Computed properties of Rb4TeSeS4 (Cm)

This crystal was derived from Cs2SeS2 (Cmc21; itself a constructed crystal) by replacing 50% of the Se by Te in an ordered pattern, then replacing Cs by Rb.

Method
The geometry is from HSE06 (our DFT code, 420 eV cutoff) under symmetry constraints. Values from r2SCAN (our DFT code) and the machine-learned potential SevenNet-l3i5 follow a separate relaxation.

Computing times, on virtual CPUs of a shared AMD EPYC server
Method | k-points | One run
HSE06 (our DFT code) | 4×4×3 | 1.9 min on 2 CPUs
r2SCAN (our DFT code) | 4×4×3 | 88 s on 1 CPU
r2SCAN+D3(BJ) (GPAW) | 4×4×3 | not given
SCAN+rVV10 (VASP) | 4×4×3 | not given
DD-RSH-CAM (VASP) | 2×2×2 | not given
SevenNet-l3i5 | n/a | under 1 s on 1 CPU
One run is the wall time to compute the 10-atom cell from scratch, at fixed geometry with those k-points, plus any analysis of its bands, orbitals and charges, which differs between methods. One run of DD-RSH-CAM (VASP) leaves out the run for its permittivity.

Spin-orbit coupling is left out of the properties listed below, though the crystal holds Te. The formation energy's elemental references include the S8 molecule.

Structure
The crystal is monoclinic (Cm). Its primitive cell in extended XYZ format, in Å:
10
Lattice="3.857 -5.3736 0.0484 3.857 5.3736 -0.0484 0 -0.0706 7.9424" pbc="T T T"
S 5.683 -1.73 2.708
S 2.096 1.67 6.655
S 2.031 -1.73 2.708
S 5.618 1.67 6.655
Te 3.857 -2.332 1.272
Se 3.857 2.22 5.408
Rb 3.857 -4.65 4.087
Rb 3.857 4.562 0.028
Rb 3.857 -1.158 5.617
Rb 3.857 1.149 1.758

Stability
At 0 K, HSE06 finds no imaginary vibration at the zone centre, though SevenNet-l3i5 finds a vibration that is very soft or unstable.

Properties
Property | Method and value
Band gap (eV) | HSE06 gives 2.04, r2SCAN gives 1.37
Formation energy (eV/atom) | HSE06 gives −0.882, r2SCAN gives −0.987, SevenNet-l3i5 gives −0.811
Volume per atom (Å³) | HSE06 gives 32.92, r2SCAN gives 32.22, SevenNet-l3i5 gives 34.08
Bulk modulus (GPa) | SevenNet-l3i5 gives 10
Harmonic-mean electron mass (m_e) | r2SCAN gives 0.586

The hybrid DD-RSH-CAM in the program VASP disagrees on the band gap, giving 2.91 eV.